Relaxed structures: C2/m CuAl(11-2) on P42/nmc HfO2(100)

1 cell of CuAl(11-2) on 3 of HfO2(100), with [1-10] along [011]; the film is strained by +3.3% and −0.9% in the plane and −0.7% along its normal. The learned potential PET-MAD placed the film on the substrate, for up to three pairs of terminations. DFT then relaxed up to 6 Å on each side of the interface, with the rest of the substrate held and the rest of the film rigid, and the same atoms of each slab alone.

The interface (25 Al, 25 Cu, 33 Hf and 66 O atoms), relaxed in r2SCAN+rVV10:
149
Lattice="3.5642 5.1523 0 -7.1284 5.1523 0 0 0 44.8" pbc="T T F"
O -5.347 6.063 6.746
O -1.782 6.063 6.746
O 1.782 6.063 6.746
O -1.783 3.343 6.812
O 1.781 3.343 6.812
O -1.783 8.495 6.812
Hf -0.001 2.046 7.087
Hf -3.565 7.199 7.087
Hf -0.001 7.199 7.087
Hf -5.346 4.676 8.351
Hf -1.782 4.676 8.351
Hf 1.782 4.676 8.351
O 0.001 0.693 8.598
O -3.565 3.313 8.645
O -0.001 3.313 8.645
O -3.563 5.846 8.598
O 0.001 5.846 8.598
O -3.565 8.465 8.645
O -5.348 4.135 10.412
O -1.784 4.135 10.412
O 1.78 4.135 10.412
O -1.782 1.568 10.568
Hf 0.002 2.522 10.578
O -5.346 6.72 10.568
O -1.782 6.72 10.568
Hf -3.562 7.675 10.578
Hf 0.002 7.675 10.578
O 0 1.038 12.251
O -3.564 3.615 12.251
O 0 3.614 12.251
Hf -5.346 5.152 12.251
Hf -1.782 5.152 12.251
Hf 1.782 5.152 12.251
O -3.564 6.191 12.251
O 0 6.191 12.251
O -3.564 8.767 12.251
O -1.782 1.538 14.033
Hf -3.564 2.576 14.033
Hf 0 2.576 14.033
O -5.346 4.114 14.033
O -1.782 4.114 14.033
O 1.782 4.114 14.033
O -5.346 6.69 14.033
O -1.782 6.69 14.033
Hf -3.564 7.728 14.033
O 0 1.038 15.815
O -3.564 3.615 15.815
O 0 3.614 15.815
Hf -5.346 5.152 15.815
Hf -1.782 5.152 15.815
Hf 1.782 5.152 15.815
O -3.564 6.191 15.815
O 0 6.191 15.815
O -3.564 8.767 15.815
O -1.782 1.538 17.597
Hf -3.564 2.576 17.597
Hf 0 2.576 17.597
O -5.346 4.114 17.597
O -1.782 4.114 17.597
O 1.782 4.114 17.597
O -5.346 6.69 17.597
O -1.782 6.69 17.597
Hf -3.564 7.728 17.597
O 0 1.038 19.379
O -3.564 3.615 19.379
O 0 3.614 19.379
Hf -5.346 5.152 19.379
Hf -1.782 5.152 19.379
Hf 1.782 5.152 19.379
O -3.564 6.191 19.379
O 0 6.191 19.379
O -3.564 8.767 19.379
O -1.823 1.559 21.113
Hf -0.026 2.528 21.14
O -1.783 6.707 21.148
Hf -0.018 7.702 21.096
O -1.718 4.135 21.186
O -5.474 4.153 21.171
O 1.917 4.162 21.193
O -5.338 6.717 21.19
Hf -3.566 7.776 21.174
O -3.639 3.639 22.804
O -0.095 1.038 22.921
O 0.154 3.594 22.898
O -3.53 6.204 22.95
Hf -5.323 5.104 23.048
Hf -1.808 5.094 23.003
O -0.009 6.184 23.042
Hf 1.753 5.022 23.092
O -3.536 8.809 23.139
O -1.768 3.751 24.509
Hf -3.47 2.532 24.57
Hf -0.059 2.463 24.611
O -5.425 6.576 24.565
Hf -3.737 7.577 24.709
O -4.822 4.115 24.847
O 1.802 6.364 24.878
O -1.883 6.567 24.87
O 1.575 3.928 24.964
Al 1.715 5.172 26.387
Al -4.868 4.237 26.661
Al -1.897 6.56 26.763
Cu -3.471 8.606 27.102
Cu 0.328 7.395 27.269
Cu 0.334 0.641 27.49
Al -0.75 2.941 27.545
Cu -2.825 4.56 27.949
Al -4.491 6.677 27.942
Cu -0.443 5.28 28.325
Cu 1.754 6.166 28.997
Al -3.779 9.263 29.387
Cu -4.898 4.84 29.555
Al -0.307 7.598 29.572
Al 0.402 1.639 29.753
Cu -1.468 3.49 29.896
Al -2.444 5.844 30.015
Al 0.855 4.375 30.42
Cu -4.522 7.253 30.533
Cu -2.201 8.13 31.072
Al -1.803 1.67 31.595
Cu -3.469 3.841 31.575
Al -5.539 5.301 32
Cu 0.566 2.539 32.118
Al -1.276 4.406 32.281
Cu -3.115 6.272 32.445
Al -4.137 8.664 32.563
Al -0.731 7.14 32.944
Cu 0.922 4.98 32.982
Cu -0.339 0.675 33.495
Cu -5.14 6.67 34.034
Al -3.483 4.485 34.117
Al -0.101 2.977 34.508
Cu -1.11 5.378 34.605
Al -2.958 7.193 34.81
Cu 2.32 3.951 34.904
Al 1.33 6.33 35.054
Al -6 4.79 35.34
Cu -0.753 7.805 35.455
Cu -2.05 3.559 36.054
Cu 0.291 4.347 36.543
Al -5.194 7.366 36.56
Al -1.632 5.888 37.093
Cu -2.824 8.228 37.088
Al 2.445 4.77 37.425
Cu 0.671 6.707 37.378
Al -0.546 2.209 37.486
Al -4.011 3.89 37.618
Cu -6.007 5.443 37.78
Cu -3.746 6.221 38.121

The strained slab of C2/m CuAl(11-2) alone (25 Al and 25 Cu atoms), relaxed in r2SCAN+rVV10:
50
Lattice="3.5642 5.1523 0 -7.1284 5.1523 0 0 0 25.6" pbc="T T F"
Cu -3.596 8.574 7.123
Al -4.92 4.152 7.357
Al -2.058 6.68 7.44
Al 1.464 4.67 7.46
Cu 0.415 7.316 7.52
Cu 0.204 0.617 7.774
Al -0.745 2.966 7.842
Al -4.715 6.782 8.183
Cu -2.79 4.483 8.335
Cu -0.501 5.319 8.793
Cu 1.743 6.24 9.419
Al -3.627 9.169 9.534
Al -0.331 7.705 9.811
Cu -4.852 4.931 9.934
Al 0.399 1.611 10.096
Cu -1.43 3.487 10.296
Al -2.459 5.876 10.377
Al 0.952 4.351 10.744
Cu -4.535 7.342 10.828
Cu -2.203 8.165 11.405
Cu -3.472 3.87 11.905
Al -1.829 1.698 11.952
Al -5.54 5.334 12.335
Cu 0.565 2.572 12.453
Al -1.277 4.439 12.616
Cu -3.116 6.305 12.78
Al -4.138 8.697 12.898
Cu 0.921 5.013 13.317
Al -0.732 7.173 13.279
Cu -0.34 0.708 13.83
Cu -5.142 6.703 14.369
Al -3.484 4.518 14.453
Al -0.102 3.01 14.843
Cu -1.111 5.412 14.94
Al -2.959 7.226 15.146
Cu 2.319 3.984 15.239
Al 1.329 6.363 15.389
Al -6.001 4.823 15.675
Cu -0.754 7.838 15.79
Cu -2.051 3.592 16.39
Cu 0.29 4.38 16.878
Al -5.195 7.399 16.895
Al -1.633 5.921 17.429
Cu -2.825 8.261 17.423
Cu 0.67 6.74 17.713
Al -0.547 2.242 17.821
Al 2.444 4.804 17.76
Al -4.012 3.923 17.953
Cu -6.009 5.476 18.115
Cu -3.747 6.254 18.456

The interface (25 Al, 25 Cu, 33 Hf and 66 O atoms), relaxed in r2SCAN+rVV10:
149
Lattice="3.5642 5.1523 0 -7.1284 5.1523 0 0 0 44.8" pbc="T T F"
O -5.347 6.063 6.84
O -1.782 6.063 6.84
O 1.782 6.063 6.84
O -1.783 3.343 6.905
O 1.781 3.343 6.905
O -1.783 8.495 6.905
Hf -0.001 2.046 7.18
Hf -3.565 7.199 7.18
Hf -0.001 7.199 7.18
Hf -5.346 4.676 8.444
Hf -1.782 4.676 8.444
Hf 1.782 4.676 8.444
O 0.001 0.693 8.692
O -3.565 3.313 8.739
O -0.001 3.313 8.739
O -3.563 5.846 8.692
O 0.001 5.846 8.692
O -3.565 8.465 8.739
O -5.348 4.135 10.505
O -1.784 4.135 10.505
O 1.78 4.135 10.505
O -1.782 1.568 10.661
Hf 0.002 2.522 10.671
O -5.346 6.72 10.661
O -1.782 6.72 10.661
Hf -3.562 7.675 10.671
Hf 0.002 7.675 10.671
O 0 1.038 12.344
O -3.564 3.615 12.344
O 0 3.614 12.344
Hf -5.346 5.152 12.344
Hf -1.782 5.152 12.344
Hf 1.782 5.152 12.344
O -3.564 6.191 12.344
O 0 6.191 12.344
O -3.564 8.767 12.344
O -1.782 1.538 14.127
Hf -3.564 2.576 14.127
Hf 0 2.576 14.127
O -5.346 4.114 14.127
O -1.782 4.114 14.127
O 1.782 4.114 14.127
O -5.346 6.69 14.127
O -1.782 6.69 14.127
Hf -3.564 7.728 14.127
O 0 1.038 15.909
O -3.564 3.615 15.909
O 0 3.614 15.909
Hf -5.346 5.152 15.909
Hf -1.782 5.152 15.909
Hf 1.782 5.152 15.909
O -3.564 6.191 15.909
O 0 6.191 15.909
O -3.564 8.767 15.909
O -1.782 1.538 17.691
Hf -3.564 2.576 17.691
Hf 0 2.576 17.691
O -5.346 4.114 17.691
O -1.782 4.114 17.691
O 1.782 4.114 17.691
O -5.346 6.69 17.691
O -1.782 6.69 17.691
Hf -3.564 7.728 17.691
O 0 1.038 19.473
O -3.564 3.615 19.473
O 0 3.614 19.473
Hf -5.346 5.152 19.473
Hf -1.782 5.152 19.473
Hf 1.782 5.152 19.473
O -3.564 6.191 19.473
O 0 6.191 19.473
O -3.564 8.767 19.473
Hf 0.012 2.579 21.224
O -5.356 6.707 21.214
O -1.784 6.737 21.166
Hf -3.572 7.675 21.188
Hf 0 7.727 21.246
O -1.773 1.542 21.336
O -5.212 4.146 21.294
O -1.818 4.145 21.266
O 1.694 4.145 21.258
O -3.583 8.791 22.911
O -0.083 3.564 23.034
O 0.084 0.981 23.14
Hf 1.766 5.088 23.139
O -0.127 6.147 23.09
O -3.543 6.167 23.052
O -3.43 3.543 23.151
Hf -1.777 4.937 23.194
Hf -5.327 4.986 23.174
Hf -3.573 7.632 24.593
O -1.849 1.379 24.693
Hf -0.018 2.386 24.745
O 1.806 3.702 24.681
O -1.83 8.77 24.662
Hf -0.114 7.509 24.806
O -1.564 3.899 25.011
O -5.262 6.268 24.996
O -1.862 6.314 25.092
Al -1.857 4.996 26.474
Cu 2.171 3.518 26.755
Al -5.242 6.115 26.855
Cu 0.098 2.607 27.406
Cu -3.968 3.976 27.387
Al -2.202 2.305 27.714
Al -2.808 8.403 27.664
Cu -0.509 0.369 27.757
Al 0.555 4.794 28.106
Cu -0.929 6.777 28.151
Cu -3.261 5.974 28.587
Cu -5.581 5.123 29.292
Al -0.174 1.946 29.73
Al -3.557 3.669 29.808
Al 2.851 4.365 29.914
Cu 0.958 6.37 29.961
Cu -2.392 7.79 30.134
Al -1.429 5.424 30.283
Al -4.706 6.881 30.704
Cu 0.649 3.97 30.762
Cu -1.676 3.141 31.364
Al -5.61 4.437 31.894
Cu -0.39 7.43 31.859
Al 1.675 5.96 32.275
Cu -4.431 8.722 32.393
Al -2.589 6.854 32.556
Cu -0.749 4.988 32.72
Al 0.273 2.596 32.838
Al -3.134 4.12 33.219
Cu -4.783 6.284 33.249
Cu 0.05 0.276 33.768
Cu 1.278 4.584 34.308
Al -0.382 6.763 34.411
Al -3.769 8.291 34.796
Cu -2.758 5.893 34.853
Al -0.917 4.034 35.045
Cu 0.962 2.192 35.213
Al -5.201 4.954 35.343
Al -1.385 1.302 35.573
Cu -3.127 3.481 35.72
Cu -1.819 7.711 36.361
Cu -4.114 6.888 36.813
Al 1.106 4.048 36.916
Al -2.088 5.367 37.286
Cu -1.114 3.023 37.356
Cu -4.468 4.549 37.637
Al 0.169 7.01 37.611
Al 0.865 1.398 37.723
Al -3.371 9.091 37.701
Cu 2.214 5.81 38.031

The strained slab of C2/m CuAl(11-2) alone (25 Al and 25 Cu atoms), relaxed in r2SCAN+rVV10:
50
Lattice="3.5642 5.1523 0 -7.1284 5.1523 0 0 0 25.6" pbc="T T F"
Cu 2.036 3.517 7.115
Cu -0.228 2.755 7.444
Al -5.364 6.33 7.554
Al -2.486 2.1 7.734
Al -1.874 4.712 7.67
Cu -4.217 4.033 7.844
Cu 2.953 5.549 8.1
Al -2.966 8.388 8.126
Al 0.594 4.711 8.636
Cu -1.052 6.827 8.68
Cu -3.394 6.036 9.152
Cu -5.65 5.148 9.776
Al -0.214 2.13 9.856
Al -3.573 3.664 10.173
Cu 0.976 6.448 10.33
Al 2.824 4.545 10.411
Cu -2.46 7.862 10.612
Al -1.454 5.471 10.736
Al -4.838 6.988 11.118
Cu 0.628 3.999 11.18
Cu -1.689 3.177 11.752
Al -5.644 4.494 12.306
Cu -0.424 7.487 12.271
Al 1.641 6.016 12.687
Cu -4.465 8.778 12.805
Al -2.623 6.911 12.967
Cu -0.784 5.045 13.132
Al 0.238 2.653 13.249
Al -3.168 4.177 13.63
Cu -4.817 6.341 13.66
Cu 0.016 0.333 14.18
Cu 1.244 4.64 14.719
Al -0.416 6.82 14.823
Al -3.803 8.348 15.207
Cu -2.792 5.95 15.264
Al -0.951 4.09 15.457
Cu 0.928 2.249 15.624
Al -5.235 5.01 15.755
Al -1.419 1.359 15.984
Cu -3.161 3.537 16.132
Cu -1.853 7.768 16.773
Cu -4.148 6.945 17.225
Al 1.072 4.105 17.328
Al -2.122 5.423 17.698
Cu -1.148 3.079 17.767
Cu -4.503 4.605 18.048
Al 0.134 7.067 18.022
Al 0.831 1.455 18.134
Al -3.405 9.147 18.113
Cu 2.18 5.866 18.443

The interface (25 Al, 25 Cu, 33 Hf and 66 O atoms), relaxed in r2SCAN+rVV10:
149
Lattice="3.5642 5.1523 0 -7.1284 5.1523 0 0 0 44.8" pbc="T T F"
O -5.347 6.063 6.819
O -1.782 6.063 6.819
O 1.782 6.063 6.819
O -1.783 3.343 6.884
O 1.781 3.343 6.884
O -1.783 8.495 6.884
Hf -0.001 2.046 7.159
Hf -3.565 7.199 7.159
Hf -0.001 7.199 7.159
Hf -5.346 4.676 8.423
Hf -1.782 4.676 8.423
Hf 1.782 4.676 8.423
O 0.001 0.693 8.671
O -3.565 3.313 8.717
O -0.001 3.313 8.717
O -3.563 5.846 8.671
O 0.001 5.846 8.671
O -3.565 8.465 8.717
O -5.348 4.135 10.483
O -1.784 4.135 10.483
O 1.78 4.135 10.483
O -1.782 1.568 10.64
Hf 0.002 2.522 10.65
O -5.346 6.72 10.64
O -1.782 6.72 10.64
Hf -3.562 7.675 10.65
Hf 0.002 7.675 10.65
O 0 1.038 12.323
O -3.564 3.615 12.323
O 0 3.614 12.323
Hf -5.346 5.152 12.323
Hf -1.782 5.152 12.323
Hf 1.782 5.152 12.323
O -3.564 6.191 12.323
O 0 6.191 12.323
O -3.564 8.767 12.323
O -1.782 1.538 14.105
Hf -3.564 2.576 14.105
Hf 0 2.576 14.105
O -5.346 4.114 14.105
O -1.782 4.114 14.105
O 1.782 4.114 14.105
O -5.346 6.69 14.105
O -1.782 6.69 14.105
Hf -3.564 7.728 14.105
O 0 1.038 15.887
O -3.564 3.615 15.887
O 0 3.614 15.887
Hf -5.346 5.152 15.887
Hf -1.782 5.152 15.887
Hf 1.782 5.152 15.887
O -3.564 6.191 15.887
O 0 6.191 15.887
O -3.564 8.767 15.887
O -1.782 1.538 17.669
Hf -3.564 2.576 17.669
Hf 0 2.576 17.669
O -5.346 4.114 17.669
O -1.782 4.114 17.669
O 1.782 4.114 17.669
O -5.346 6.69 17.669
O -1.782 6.69 17.669
Hf -3.564 7.728 17.669
O 0 1.038 19.451
O -3.564 3.615 19.451
O 0 3.614 19.451
Hf -5.346 5.152 19.451
Hf -1.782 5.152 19.451
Hf 1.782 5.152 19.451
O -3.564 6.191 19.451
O 0 6.191 19.451
O -3.564 8.767 19.451
O -1.788 1.535 21.203
Hf -3.55 2.574 21.199
Hf -0.013 2.552 21.191
O -1.75 4.118 21.223
O 1.815 4.123 21.231
O -5.425 4.143 21.262
O -5.369 6.706 21.259
O -1.746 6.696 21.257
Hf -3.558 7.729 21.251
O -3.567 3.619 22.955
O 0.069 3.582 22.978
O -3.54 6.145 22.966
Hf 1.778 4.997 23.084
Hf -5.353 5.138 23.145
Hf -1.766 5.093 23.051
O 0.089 6.193 23.131
O -3.655 8.741 23.088
O -0.109 1.035 23.155
O -1.767 3.793 24.646
Hf -0.002 2.528 24.745
O -5.283 3.866 24.734
O -5.328 6.661 24.673
Hf 0.021 7.681 24.682
O -1.783 6.469 24.752
Hf -3.487 7.596 24.79
O 1.585 4.069 24.933
O -1.739 1.401 25.309
Cu -2.273 4.99 26.218
Al 1.8 5.109 26.483
Cu -4.749 4.013 26.726
Cu -3.44 8.34 27.332
Al -1.414 6.895 27.613
Cu -0.335 4.428 27.66
Al 1.476 2.665 27.805
Cu -3.821 5.963 27.905
Al -2.768 3.527 28.035
Cu -0.73 2.034 28.439
Al -6.3 5.156 28.368
Cu 0.595 6.311 28.958
Cu -1.743 5.504 29.631
Al -3.426 7.678 29.719
Al 0.307 4.053 30.039
Al -3.989 4.94 30.231
Cu -5.841 6.814 30.164
Cu -2.125 3.076 30.425
Al 2.446 5.852 30.56
Al -0.921 7.361 30.943
Cu -2.609 9.555 31.026
Cu 2.208 3.549 31.581
Cu -0.1 2.715 32.108
Al -1.755 4.874 32.144
Al -5.163 6.396 32.524
Cu -4.14 4.006 32.642
Al -2.298 2.139 32.805
Cu 3.105 5.425 32.969
Al -3.001 8.185 33.087
Al 0.707 4.548 33.452
Cu -0.934 6.718 33.497
Cu -3.232 5.865 33.978
Cu -5.585 5.025 34.563
Al -0.033 2.048 34.658
Al -3.503 3.569 35.043
Cu 1.1 6.331 35.08
Al 2.899 4.396 35.256
Cu -2.332 7.775 35.463
Al -1.391 5.403 35.6
Cu 0.671 3.996 36.018
Al -4.333 6.414 36.15
Cu -1.513 2.969 36.582
Cu -0.248 7.304 37.062
Al -5.76 4.425 37.232
Al 0.569 2.01 37.506
Al 1.779 5.75 37.531
Cu -4.399 8.475 37.487
Al -3.116 4.407 37.816
Cu -0.692 5.038 37.923
Al -2.439 6.953 38.032

The strained slab of C2/m CuAl(11-2) alone (25 Al and 25 Cu atoms), relaxed in r2SCAN+rVV10:
50
Lattice="3.5642 5.1523 0 -7.1284 5.1523 0 0 0 25.6" pbc="T T F"
Cu -2.451 5.007 6.908
Cu -4.731 4.018 7.469
Cu -3.438 8.31 7.9
Al -1.356 6.833 8.015
Al 1.973 5.107 8.12
Al 1.392 2.513 8.22
Cu -0.399 4.419 8.227
Cu -3.887 5.983 8.608
Al -2.721 3.454 8.669
Al -6.226 5.085 9.099
Cu -0.728 2.027 9.166
Cu 0.485 6.357 9.686
Cu -1.797 5.52 10.215
Al -3.446 7.674 10.324
Al 0.274 4.016 10.601
Cu -5.836 6.82 10.798
Al -3.997 4.92 10.886
Cu -2.152 3.072 11.105
Al 2.425 5.827 11.21
Al -0.977 7.344 11.603
Cu -2.622 9.527 11.657
Cu 2.183 3.543 12.206
Cu -0.113 2.703 12.74
Al -1.769 4.862 12.775
Al -5.177 6.385 13.156
Cu -4.154 3.995 13.274
Al -2.312 2.127 13.437
Cu 3.091 5.414 13.601
Al -3.015 8.174 13.719
Al 0.693 4.537 14.084
Cu -0.948 6.707 14.129
Cu -3.246 5.853 14.609
Cu -5.599 5.014 15.195
Al -0.047 2.037 15.29
Al -3.517 3.558 15.675
Cu 1.087 6.32 15.711
Al 2.885 4.384 15.888
Cu -2.346 7.764 16.095
Al -1.404 5.392 16.232
Cu 0.658 3.985 16.65
Al -4.347 6.403 16.782
Cu -1.526 2.957 17.214
Cu -0.262 7.292 17.694
Al -5.774 4.413 17.864
Al 0.555 1.998 18.138
Cu -4.413 8.464 18.119
Al 1.765 5.738 18.163
Al -3.13 4.396 18.448
Cu -0.706 5.026 18.555
Al -2.453 6.942 18.664
